Relaxed point defects in Nb2O5 (C2)

Each is one defect in a periodic cell, named by the atoms that it adds and removes. Nearby atoms may have rearranged, and its site needn't be the most stable one. Unless it was free, the lattice is the bulk crystal's, which may come from another functional.

O in place of one Nb atom (Nb47O121, charge +1), loosely relaxed in r2SCAN:
168
Lattice="0 11.424 0 -14.3633 5.712 -0.0055 4.1883 5.712 14.489" pbc="T T T"
O -3.08 1.943 0.827
O -1.044 7.635 0.845
O -3.089 9.525 0.765
O -1.016 11.435 0.801
O -1.04 3.833 0.855
O -7.147 5.716 0.861
O -3.066 5.737 0.882
O -7.135 9.528 0.874
O -7.131 13.328 0.881
O -11.381 9.531 1.042
O -11.375 13.336 1.047
O -11.384 5.719 1.069
O -9.047 7.625 1.147
O -9.031 11.439 1.175
O -9.035 15.262 1.164
O -5.018 3.846 1.324
O -13.103 7.625 1.283
O -5.028 7.625 1.317
O -13.102 11.437 1.29
O -13.095 15.237 1.299
Nb -6.954 3.773 1.433
Nb -10.827 7.629 1.43
Nb -6.971 7.631 1.428
Nb -3.123 7.666 1.443
Nb -10.806 11.434 1.427
Nb -6.909 11.421 1.423
O -5.019 11.435 1.351
Nb -10.816 15.237 1.435
Nb -3.109 3.823 1.464
Nb -13.622 9.534 1.468
Nb -3.054 11.434 1.464
Nb -13.631 13.335 1.469
Nb -13.617 17.144 1.469
O -2.68 11.341 3.14
O -2.858 3.766 3.239
O -7.187 7.542 3.198
O -10.959 7.658 3.236
O -2.885 7.873 3.205
O -7.122 11.348 3.22
O -10.95 11.429 3.241
O -7.156 15.12 3.212
O -10.93 15.201 3.242
O 0.598 3.816 3.26
O 0.548 7.607 3.261
O 0.577 11.429 3.258
O -5.11 7.233 4.908
O -4.826 10.832 4.972
O -5.037 15.47 4.988
O -2.865 5.937 5.14
O -6.589 13.143 5.1
O -11.48 13.272 5.149
O 1.026 5.722 5.211
O -7.058 9.348 5.157
O -11.459 9.548 5.155
O 1.252 9.496 5.176
O -4.093 9.725 5.235
O -3.314 13.21 5.171
O 1.214 13.312 5.184
O -7.407 16.944 5.161
O -11.181 17.087 5.165
Nb -3.156 4.153 5.341
Nb -6.987 7.31 5.318
Nb -10.858 7.573 5.313
O -9.05 7.674 5.344
Nb -3.358 7.933 5.301
Nb -6.983 11.166 5.286
Nb -10.855 11.401 5.312
O -8.999 11.409 5.35
O -8.994 14.793 5.32
Nb -6.884 14.985 5.306
Nb -10.788 15.129 5.313
O -1.199 3.599 5.371
Nb 0.635 3.773 5.382
Nb 0.541 7.67 5.373
O -1.26 8.029 5.37
Nb 0.588 11.382 5.37
O -1.123 11.281 5.574
O -3.444 12.231 6.007
O -6.785 7.485 7.224
O -3.389 7.673 7.176
O -6.77 11.339 7.202
O -11.142 11.446 7.199
O -3.886 12.552 7.19
O -6.833 15.131 7.223
O -11.08 15.215 7.207
O -3.27 15.394 7.221
O -11.133 19.1 7.216
O 0.892 3.815 7.264
O 0.836 7.622 7.259
O 1.064 11.441 7.269
O -3.053 9.729 8.857
O -9.023 11.469 8.989
O -1.124 11.499 9.027
O -9.015 19.059 9.017
Nb -6.956 7.538 9.123
Nb -3.225 7.839 9.1
Nb -6.958 11.346 9.09
Nb -10.831 11.474 9.089
Nb 0.689 11.479 9.101
Nb -6.957 15.142 9.126
Nb -10.824 15.281 9.094
O -9.017 15.3 9.058
Nb -10.825 19.086 9.086
Nb 0.67 7.683 9.173
O -1.139 7.754 9.228
Nb 0.691 15.288 9.179
Nb -3.203 15.424 9.157
O -1.11 15.358 9.213
O 1.245 5.764 9.326
O -11.355 9.566 9.292
O 1.25 9.559 9.32
O -11.368 13.368 9.282
O -2.926 13.431 9.296
O 1.242 13.372 9.336
O -11.344 17.176 9.303
O -3.048 17.288 9.276
O -7.149 9.514 9.385
Nb -3.172 11.588 9.446
O -7.153 13.305 9.404
O -7.063 17.122 9.418
O -5.078 7.773 9.518
O -5.072 11.51 9.516
O -5.071 15.234 9.486
O -3.017 7.848 11.237
O 0.743 11.434 11.236
O -10.741 11.46 11.202
O -10.761 15.24 11.219
O 0.83 15.25 11.249
O -10.741 19.071 11.214
O 0.818 7.659 11.257
O -7.341 11.41 11.299
O -2.907 11.366 11.326
O -7.339 15.224 11.306
O -3.016 15.314 11.271
O -7.352 19.037 11.305
Nb 3.471 5.73 12.998
Nb 3.463 9.537 13.013
Nb -7.068 11.426 13.041
Nb 0.666 11.44 13.036
Nb 3.468 13.347 13.006
Nb -7.042 19.044 13.048
Nb -3.188 19.079 13.019
Nb 0.673 7.636 13.063
O -5.113 11.43 13.146
Nb -7.047 15.237 13.052
Nb -3.198 15.273 13.054
Nb 0.667 15.251 13.055
O -5.127 19.049 13.149
O 2.959 7.634 13.203
Nb -3.209 11.439 13.183
O 2.942 11.443 13.183
O -5.136 15.234 13.177
O 2.962 15.251 13.183
O -1.117 7.617 13.305
O -1.118 15.24 13.304
O 1.232 9.543 13.448
O -1.109 11.432 13.354
O 1.23 13.341 13.428
O 1.246 17.157 13.387
O -3.017 9.525 13.636
O -9.107 11.428 13.628
O -3.025 13.341 13.587
O -9.121 15.245 13.643
O -3.022 17.166 13.572
O -9.119 19.053 13.646
O -7.068 13.325 13.668
O -7.067 17.144 13.675
O -7.057 20.956 13.674

O in place of one Nb atom (Nb47O121, charge +3, atomic moments summing to 1.7 μB), loosely relaxed in r2SCAN:
168
Lattice="0 11.424 0 -14.3633 5.712 -0.0055 4.1883 5.712 14.489" pbc="T T T"
O -3.087 1.93 0.782
O -1.033 7.638 0.847
O -3.089 9.512 0.784
O -7.134 9.584 0.85
O -1.028 11.448 0.803
O -7.14 13.353 0.842
O -1.042 3.826 0.855
O -3.063 5.722 0.91
O -7.14 5.754 0.878
O -11.372 9.548 1.046
O -11.369 13.355 1.038
O -11.381 5.739 1.06
O -9.033 7.641 1.169
O -9.022 11.455 1.158
O -9.034 15.276 1.176
O -5.012 3.843 1.3
O -13.098 7.648 1.297
O -5.013 7.631 1.331
O -13.092 11.45 1.29
O -5.032 11.458 1.281
O -13.095 15.256 1.281
Nb -6.949 3.808 1.43
Nb -10.814 7.644 1.436
Nb -6.948 7.708 1.432
Nb -10.799 11.451 1.43
Nb -6.916 11.476 1.426
Nb -10.817 15.258 1.435
Nb -13.616 17.163 1.447
Nb -3.109 3.78 1.465
Nb -3.102 7.64 1.46
Nb -13.626 9.551 1.473
Nb -3.074 11.421 1.456
Nb -13.618 13.352 1.463
O -2.888 3.559 3.238
O -10.941 7.66 3.248
O -7.151 7.735 3.21
O -2.831 7.764 3.236
O -2.796 11.37 3.155
O 0.606 11.441 3.241
O -10.936 11.453 3.248
O -7.085 11.508 3.228
O -10.955 15.216 3.248
O -7.127 15.253 3.209
O 0.563 3.859 3.271
O 0.594 7.631 3.263
O -5.037 12.064 4.872
O -3.06 5.556 4.966
O -4.964 7.735 5.008
O -5.08 14.972 5.039
O -6.929 5.797 5.076
O -6.863 9.648 5.12
O -7.354 13.416 5.146
O 1.113 5.727 5.201
O -11.493 9.529 5.15
O 1.216 9.536 5.194
O -11.454 13.342 5.169
O 1.204 13.343 5.194
O -11.318 17.176 5.168
Nb -3.165 7.343 5.304
Nb -10.821 7.643 5.315
O -8.988 7.74 5.337
Nb -6.923 7.785 5.316
Nb -11.016 11.429 5.323
Nb 0.555 11.439 5.326
Nb -7.239 11.571 5.306
Nb -3.253 15.042 5.347
Nb -10.875 15.288 5.313
Nb -7.021 15.378 5.335
O -1.217 3.493 5.404
Nb 0.601 3.753 5.378
Nb 0.633 7.672 5.369
O -1.201 7.818 5.372
O -9.137 11.306 5.403
O -1.165 11.406 5.417
O -9.048 15.385 5.351
O -3.203 13.02 5.705
O -4.306 12.255 5.953
O -3.166 9.665 6.095
O -2.499 10.023 7.1
O -3.219 7.237 7.229
O -6.833 7.681 7.227
O -11.205 11.443 7.211
O -6.751 11.522 7.18
O -11.126 15.212 7.217
O -6.831 15.33 7.241
O -3.328 15.455 7.235
O -11.112 19.084 7.207
O 0.855 3.857 7.26
O 0.846 7.624 7.265
O 0.895 11.43 7.28
O -3.288 9.73 8.384
O -3.085 13.213 8.871
O -9.041 11.489 8.953
O -9.028 15.277 9.041
O -9.025 18.971 9.036
Nb -3.192 7.491 9.139
Nb -6.96 7.751 9.133
Nb -10.838 11.436 9.103
Nb 0.67 11.42 9.122
Nb -6.951 11.528 9.073
Nb -10.852 15.24 9.103
Nb -3.248 15.191 9.131
Nb -7.006 15.346 9.146
Nb -10.832 19.042 9.101
Nb 0.65 7.647 9.18
O -1.183 7.842 9.184
O -1.18 11.241 9.167
O -1.167 15.185 9.194
Nb 0.65 15.235 9.179
O 1.153 5.736 9.323
O -11.38 9.533 9.272
O 1.256 9.528 9.326
O -11.405 13.337 9.281
O 1.194 13.333 9.297
O -11.404 17.146 9.272
O -5.036 7.836 9.434
O -7.226 9.586 9.365
O -7.087 13.362 9.385
O -6.969 17.196 9.415
O -5.061 11.327 9.519
Nb -3.159 11.49 9.499
O -5.073 15.146 9.496
O -3.078 17.129 9.528
O 0.789 7.653 11.237
O -3.014 7.986 11.192
O -10.755 11.437 11.191
O 0.753 11.45 11.245
O -3.009 15 11.226
O 0.812 15.217 11.238
O -10.761 15.254 11.21
O -10.775 19.052 11.206
O -7.337 11.463 11.282
O -7.36 15.271 11.3
O -7.33 19.088 11.289
O -2.936 11.467 11.353
Nb 3.454 5.729 12.994
Nb 3.467 9.541 13.012
Nb 0.657 11.44 13.047
Nb -7.086 11.455 13.031
Nb 3.467 13.343 13.009
Nb -7.045 15.262 13.048
Nb -3.196 15.266 13.006
Nb -7.037 19.071 13.04
Nb -3.191 19.117 12.982
Nb 0.66 7.633 13.053
O -5.132 15.247 13.136
Nb 0.663 15.244 13.052
O -5.123 19.083 13.127
O 2.95 7.636 13.172
O 2.94 11.441 13.197
O -5.123 11.46 13.156
O 2.955 15.248 13.179
O -1.13 7.639 13.279
Nb -3.234 11.475 13.252
O -1.121 11.455 13.344
O -1.125 15.265 13.286
O 1.227 9.54 13.442
O 1.228 13.337 13.449
O -3.042 17.186 13.422
O 1.24 17.151 13.36
O -3.024 9.558 13.629
O -9.119 11.449 13.623
O -3.02 13.374 13.639
O -9.123 15.256 13.647
O -9.117 19.063 13.633
O -7.065 13.347 13.67
O -7.057 17.166 13.669
O -7.057 20.981 13.666

O in place of one Nb atom (Nb47O121, charge -1), loosely relaxed in r2SCAN:
168
Lattice="0 11.424 0 -14.3633 5.712 -0.0055 4.1883 5.712 14.489" pbc="T T T"
O -3.107 1.88 0.794
O -7.069 5.731 0.796
O -3.105 9.582 0.794
O -1.033 11.443 0.844
O -1.012 3.731 0.892
O -1.012 7.726 0.891
O -7.149 9.532 0.875
O -7.148 13.353 0.875
O -11.365 5.729 1.06
O -2.913 5.731 1.143
O -9.025 7.583 1.12
O -11.359 9.529 1.06
O -9.055 11.442 1.12
O -11.358 13.352 1.059
O -9.025 15.301 1.119
O -5.017 3.841 1.274
O -13.064 7.615 1.321
O -5.016 7.627 1.278
O -13.102 11.441 1.291
O -13.064 15.268 1.319
Nb -6.939 3.825 1.397
Nb -3.097 3.843 1.4
Nb -10.799 7.624 1.446
Nb -6.938 7.636 1.397
Nb -3.096 7.621 1.401
Nb -10.822 11.44 1.426
Nb -6.966 11.442 1.41
O -5.045 11.442 1.379
Nb -3.116 11.444 1.445
Nb -10.798 15.257 1.446
Nb -13.624 17.154 1.415
Nb -13.602 9.528 1.47
Nb -13.602 13.356 1.469
O -2.838 3.664 3.165
O -7.165 7.616 3.178
O -2.831 7.806 3.162
O -10.922 11.437 3.244
O -7.241 11.445 3.183
O -2.786 11.45 3.196
O 0.555 11.439 3.236
O -7.166 15.271 3.177
O 0.663 3.822 3.276
O -10.893 7.635 3.253
O 0.663 7.635 3.276
O -10.893 15.239 3.253
O -5.074 7.652 4.948
O -5.077 11.447 4.878
O -5.076 15.231 4.947
O -3.01 5.745 4.951
O -7.182 5.736 5.141
O -7.203 9.547 5.132
O -7.207 13.35 5.133
O -11.403 17.149 5.128
O 1.206 5.725 5.214
O -11.387 9.526 5.178
O 1.198 9.54 5.171
O -2.984 9.557 5.174
O -11.387 13.348 5.178
O 1.198 13.334 5.169
O -2.983 13.356 5.18
Nb -6.949 7.658 5.302
Nb -3.187 7.679 5.3
Nb -10.844 11.437 5.32
Nb 0.648 11.437 5.252
Nb -6.946 11.466 5.287
Nb -6.95 15.272 5.303
Nb -3.19 15.31 5.291
Nb 0.683 3.822 5.416
O -1.119 3.856 5.439
Nb -10.851 7.621 5.363
O -9.052 7.623 5.389
O -1.12 7.595 5.442
Nb 0.684 7.628 5.416
O -9.049 11.439 5.411
Nb -3.228 11.493 5.36
Nb -10.852 15.252 5.363
O -9.053 15.26 5.387
O -1.127 11.438 5.49
O -6.807 7.642 7.233
O -3.35 7.582 7.218
O -11.185 11.437 7.212
O -6.738 11.45 7.215
O 1.006 11.439 7.202
O -3.461 11.454 7.249
O -6.809 15.257 7.233
O -3.349 15.343 7.213
O 0.958 3.745 7.294
O 0.958 7.705 7.293
O -11.148 15.289 7.254
O -11.15 19.011 7.254
O -9.042 11.439 8.95
O -1.122 11.447 9.028
Nb 0.694 11.439 8.997
Nb -6.966 7.657 9.127
Nb -3.225 7.677 9.131
Nb -10.839 11.438 9.083
Nb -6.96 11.462 9.099
O -9.05 15.273 9.069
Nb -6.965 15.267 9.128
Nb -3.225 15.304 9.127
O -9.05 19.028 9.066
O -1.121 7.619 9.155
Nb 0.673 7.636 9.223
Nb -3.227 11.49 9.162
Nb -10.845 15.25 9.16
Nb 0.673 15.242 9.223
O -1.122 15.266 9.154
Nb -10.846 19.05 9.16
O 1.217 5.727 9.296
O -11.371 9.526 9.287
O -2.969 9.552 9.3
O -11.371 13.35 9.287
O -2.975 13.364 9.297
O -11.427 17.15 9.336
O -7.18 9.549 9.371
O 1.189 9.577 9.424
O -7.179 13.346 9.369
O 1.189 13.299 9.43
O -7.134 17.16 9.387
O -3.002 17.171 9.361
O -5.097 7.667 9.528
O -5.096 15.225 9.526
O -5.103 11.445 9.573
O 0.832 7.621 11.245
O -10.732 11.44 11.176
O -10.843 15.276 11.241
O 0.831 15.261 11.245
O -10.838 19.027 11.241
O -3.012 7.65 11.272
O -7.434 11.446 11.291
O -2.979 11.452 11.29
O -7.361 15.246 11.309
O -3.013 15.244 11.271
O -7.361 19.066 11.31
O -0.216 11.396 11.371
O 0.111 11.431 12.605
Nb 3.435 5.728 12.976
Nb -7.131 11.441 13.034
Nb -3.198 15.25 13.046
Nb -3.199 19.06 13.048
Nb 0.688 7.675 13.087
Nb 3.387 9.57 13.058
O -5.176 11.441 13.082
Nb -3.303 11.443 13.053
Nb 3.386 13.309 13.058
Nb -7.084 15.242 13.062
Nb 0.688 15.206 13.087
Nb -7.085 19.064 13.063
O 2.981 7.601 13.194
O -5.15 15.222 13.177
O 2.983 15.28 13.193
O -5.151 19.079 13.177
O -1.115 7.655 13.31
O 3.159 11.44 13.345
O -1.115 15.226 13.311
O -0.881 11.44 13.44
O 1.252 17.153 13.408
O 1.304 9.485 13.489
O 1.305 13.398 13.488
O -2.967 9.564 13.562
O -2.965 13.32 13.564
O -3.022 17.154 13.581
O -9.131 11.441 13.666
O -7.069 13.325 13.674
O -9.131 15.188 13.672
O -7.089 17.152 13.676
O -9.131 19.116 13.673
O -7.069 20.979 13.673

O in place of one Nb atom (Nb47O121, charge -3), loosely relaxed in r2SCAN:
168
Lattice="0 11.424 0 -14.3633 5.712 -0.0055 4.1883 5.712 14.489" pbc="T T T"
O -3.111 1.871 0.808
O -7.05 5.729 0.811
O -3.11 9.593 0.81
O -1.011 3.727 0.923
O -1.008 7.731 0.926
O -7.141 9.534 0.881
O -1.012 11.442 0.864
O -7.141 13.348 0.88
O -11.341 5.729 1.087
O -11.352 9.534 1.067
O -9.054 11.441 1.12
O -11.351 13.347 1.066
O -2.914 5.732 1.152
O -9.025 7.592 1.172
O -9.025 15.292 1.172
O -5.021 3.828 1.257
O -13.055 7.619 1.338
O -5.02 7.636 1.26
O -13.098 11.441 1.306
O -13.055 15.263 1.337
Nb -6.943 3.829 1.386
Nb -3.108 3.845 1.386
Nb -6.942 7.629 1.386
Nb -3.108 7.62 1.388
Nb -10.819 11.44 1.439
Nb -6.957 11.44 1.414
O -5.038 11.443 1.417
Nb -3.098 11.444 1.446
Nb -10.804 7.628 1.454
Nb -13.599 9.525 1.473
Nb -13.597 13.358 1.474
Nb -10.804 15.253 1.453
Nb -13.611 17.153 1.488
O -2.86 3.666 3.157
O -7.142 7.619 3.176
O -2.854 7.808 3.157
O -7.267 11.442 3.186
O -2.751 11.447 3.196
O -7.142 15.265 3.176
O 0.675 3.824 3.282
O -10.922 7.646 3.264
O 0.678 7.633 3.283
O -10.903 11.438 3.257
O 0.578 11.439 3.288
O -10.924 15.228 3.263
O -5.081 11.446 4.819
O -3.007 5.745 4.923
O -5.077 7.635 4.984
O -5.079 15.248 4.984
O -7.2 5.735 5.125
O -7.193 9.543 5.141
O -7.197 13.35 5.142
O -11.399 17.15 5.141
O 1.222 5.726 5.189
O -11.386 9.53 5.188
O 1.199 9.532 5.205
O -2.996 9.551 5.173
O -11.387 13.345 5.189
O 1.2 13.345 5.201
O -2.994 13.363 5.171
Nb -6.957 7.652 5.298
Nb -3.179 7.672 5.297
Nb -10.842 11.438 5.35
Nb -6.93 11.462 5.292
Nb -3.22 11.493 5.325
Nb -6.959 15.271 5.299
Nb -3.181 15.314 5.289
Nb 0.688 3.826 5.416
O -1.121 3.857 5.425
Nb -10.86 7.623 5.36
O -9.057 7.63 5.36
O -1.121 7.595 5.426
Nb 0.688 7.626 5.416
O -9.042 11.439 5.423
Nb 0.66 11.439 5.438
Nb -10.861 15.253 5.358
O -9.058 15.254 5.354
O -1.148 11.44 5.55
O -6.865 7.616 7.237
O -3.33 7.557 7.214
O -11.177 11.437 7.231
O -6.734 11.447 7.219
O -3.602 11.457 7.193
O -6.867 15.281 7.237
O -3.329 15.361 7.209
O 0.942 3.828 7.291
O 0.942 7.621 7.289
O 1.033 11.444 7.269
O -11.123 15.284 7.252
O -11.126 19.018 7.253
O -1.213 11.43 8.681
O -9.052 11.436 8.953
Nb -7.006 7.655 9.134
Nb -3.243 7.68 9.135
Nb -10.848 11.436 9.127
Nb -6.975 11.462 9.12
Nb -3.257 11.491 9.083
O -9.084 15.316 9.104
Nb -7.004 15.27 9.135
Nb -3.243 15.302 9.133
O -9.084 18.986 9.104
O -1.139 7.604 9.172
Nb 0.662 7.633 9.23
Nb 0.526 11.437 9.185
Nb 0.662 15.245 9.231
Nb -10.891 15.268 9.167
O -1.138 15.282 9.173
Nb -10.892 19.029 9.169
O 1.233 5.726 9.333
O -11.375 9.521 9.297
O 1.174 9.543 9.315
O -2.997 9.555 9.264
O 1.169 13.33 9.325
O -11.373 13.354 9.295
O -2.988 13.359 9.258
O -7.222 9.546 9.355
O -7.223 13.348 9.353
O -11.481 17.15 9.379
O -7.129 17.159 9.429
O -3.047 17.168 9.368
O -5.123 7.681 9.496
O -5.121 15.202 9.494
O -5.12 11.446 9.565
O -0.155 11.427 11.04
O 0.843 7.642 11.249
O -10.687 11.441 11.191
O -2.905 11.448 11.189
O -3.028 7.661 11.264
O -7.342 11.444 11.304
O -7.362 15.219 11.32
O -3.029 15.228 11.263
O 0.843 15.238 11.251
O -10.881 15.274 11.255
O -10.883 19.029 11.256
O -7.363 19.091 11.321
O 0.162 11.473 12.393
Nb 3.532 5.73 13.012
Nb -6.918 11.441 13.037
O -5.049 11.443 13.05
Nb -2.984 11.44 12.977
Nb -3.191 15.245 13.048
Nb -3.191 19.059 13.048
Nb 0.704 7.674 13.093
Nb 3.374 9.566 13.074
Nb 3.375 13.316 13.076
Nb -7.079 15.238 13.075
Nb 0.705 15.212 13.094
Nb -7.078 19.067 13.075
O 3 7.585 13.203
O -1.001 11.439 13.191
O -5.155 15.283 13.175
O 3.002 15.299 13.203
O -5.155 19.018 13.174
O -1.108 7.652 13.301
O -1.107 15.228 13.302
O 3.2 11.441 13.383
O 1.246 17.155 13.426
O 1.337 9.456 13.547
O -3.059 9.529 13.576
O -3.056 13.352 13.577
O 1.342 13.433 13.556
O -3.01 17.152 13.601
O -9.07 11.441 13.675
O -7.022 13.335 13.704
O -9.135 15.173 13.689
O -7.122 17.152 13.687
O -9.135 19.133 13.691
O -7.021 20.97 13.703

O in place of one Nb atom (Nb47O121, charge -5), loosely relaxed in r2SCAN:
168
Lattice="0 11.424 0 -14.3633 5.712 -0.0055 4.1883 5.712 14.489" pbc="T T T"
O -4.188 5.733 0.108
O -3.136 1.889 0.763
O -3.136 9.574 0.762
O -1.038 11.439 0.826
O -1.066 3.661 0.861
O -1.063 7.801 0.856
O -7.242 9.563 0.863
O -7.245 13.32 0.862
O -7.16 5.731 0.971
O -11.403 9.537 1.034
O -11.402 13.34 1.034
O -11.364 5.727 1.055
O -9.098 7.638 1.142
O -9.113 11.439 1.127
O -9.095 15.244 1.149
Nb -3.224 3.99 1.236
O -5.136 3.67 1.294
Nb -3.221 7.495 1.26
O -13.092 7.621 1.293
O -5.139 7.788 1.321
O -13.168 11.439 1.261
O -5.089 11.442 1.335
O -13.091 15.256 1.293
Nb -7.023 3.794 1.418
Nb -10.871 7.638 1.437
Nb -7.027 7.667 1.42
Nb -13.679 9.52 1.426
Nb -10.879 11.439 1.421
Nb -6.996 11.442 1.41
Nb -3.135 11.448 1.399
Nb -13.678 13.357 1.425
Nb -10.87 15.239 1.435
Nb -13.643 17.15 1.472
O -2.457 5.736 1.561
O -3.025 3.626 3.038
O -3.007 7.86 3.044
O 0.623 3.817 3.241
O -10.967 7.638 3.248
O 0.619 7.636 3.24
O -7.25 7.687 3.214
O -10.959 11.438 3.236
O -7.234 11.442 3.199
O -2.827 11.456 3.155
O -10.974 15.236 3.246
O -7.226 15.195 3.213
O 0.578 11.438 3.258
O -2.975 5.756 4.794
O -5.065 11.438 4.881
O -5.106 7.605 4.957
O -5.104 15.287 4.98
Nb -3.194 3.905 5.094
O -7.232 5.726 5.108
O 1.212 5.727 5.148
Nb -3.199 7.701 5.145
O -3.027 9.562 5.118
O -3.009 13.372 5.121
O -11.416 17.151 5.148
O -11.391 9.539 5.151
O -7.197 9.535 5.206
O 1.198 9.518 5.19
O -11.392 13.338 5.152
O -7.19 13.339 5.204
O 1.194 13.357 5.191
Nb -10.886 7.633 5.335
Nb -6.99 7.62 5.303
Nb -10.838 11.439 5.33
Nb -6.895 11.429 5.315
Nb -10.887 15.245 5.332
O -9.082 15.249 5.337
Nb -6.995 15.24 5.311
O -1.139 3.842 5.385
Nb 0.67 3.827 5.378
O -9.082 7.633 5.353
O -1.141 7.623 5.385
Nb 0.669 7.624 5.375
O -9.037 11.444 5.372
Nb -3.167 11.518 5.387
O -1.16 11.428 5.487
Nb 0.682 11.437 5.51
O -3.336 7.549 7.122
O -3.321 15.388 7.109
O -6.85 7.579 7.23
O -11.128 11.437 7.212
O -6.665 11.437 7.243
O -11.127 15.248 7.219
O -6.869 15.295 7.233
O -11.136 19.053 7.222
O 0.943 3.871 7.25
O 0.936 7.582 7.25
O 0.973 11.438 7.277
O -3.434 11.481 7.251
Nb -3.204 7.673 9.014
O -8.968 11.443 8.957
O -9.049 15.244 9.03
Nb -3.195 15.344 8.986
O -9.049 19.06 9.023
Nb -6.964 7.62 9.137
O -1.116 7.664 9.131
Nb -10.762 11.439 9.11
O -1.127 11.439 9.074
Nb -10.851 15.244 9.128
O -1.114 15.224 9.12
Nb -6.961 15.253 9.145
Nb -10.852 19.057 9.128
Nb 0.692 7.631 9.198
O -3.054 9.535 9.217
Nb -6.836 11.436 9.154
Nb -3.076 11.516 9.196
O -3.046 13.398 9.248
Nb 0.694 15.25 9.199
O 1.262 5.728 9.306
O -11.327 9.546 9.275
O 1.257 9.498 9.279
O -11.328 13.333 9.271
O 1.255 13.381 9.282
O -11.387 17.151 9.287
O -2.929 17.177 9.33
O -5.088 7.57 9.45
O -7.115 9.529 9.364
O -7.106 13.347 9.366
O -5.084 15.321 9.428
O -7.193 17.151 9.447
Nb 0.708 11.439 9.514
O -5.023 11.436 9.633
O 0.827 7.619 11.227
O -3.043 7.685 11.228
O -10.655 11.443 11.167
O -3.044 15.231 11.225
O -10.837 15.284 11.206
O 0.822 15.263 11.226
O -10.837 19.016 11.206
O -7.266 11.439 11.314
O 0.741 11.437 11.261
O -2.748 11.451 11.297
O -7.391 15.209 11.299
O -7.394 19.092 11.299
Nb 3.532 5.728 12.991
Nb 3.348 9.568 13.024
Nb 3.345 13.309 13.024
Nb -3.198 15.25 13.002
Nb -3.203 19.064 13.007
O 2.984 7.586 13.138
Nb 0.683 7.666 13.077
Nb -6.846 11.439 13.05
O -4.982 11.44 13.101
Nb -2.869 11.444 13.114
Nb -7.091 15.235 13.055
Nb 0.685 15.213 13.077
O -5.185 15.276 13.119
O 2.985 15.296 13.133
O -5.185 19.024 13.119
Nb -7.095 19.065 13.054
O -1.135 7.635 13.276
O -1.134 15.24 13.278
O 3.199 11.439 13.372
O 1.233 17.153 13.4
O 1.304 9.466 13.487
O 1.306 13.417 13.484
O -3.06 17.155 13.545
O -3.067 9.52 13.604
O -9.071 11.438 13.632
O -1.004 11.44 13.641
O -3.068 13.365 13.603
O -9.17 15.167 13.65
O -9.17 19.134 13.649
O -7.038 13.331 13.679
O -7.151 17.151 13.655
O -7.036 20.969 13.679
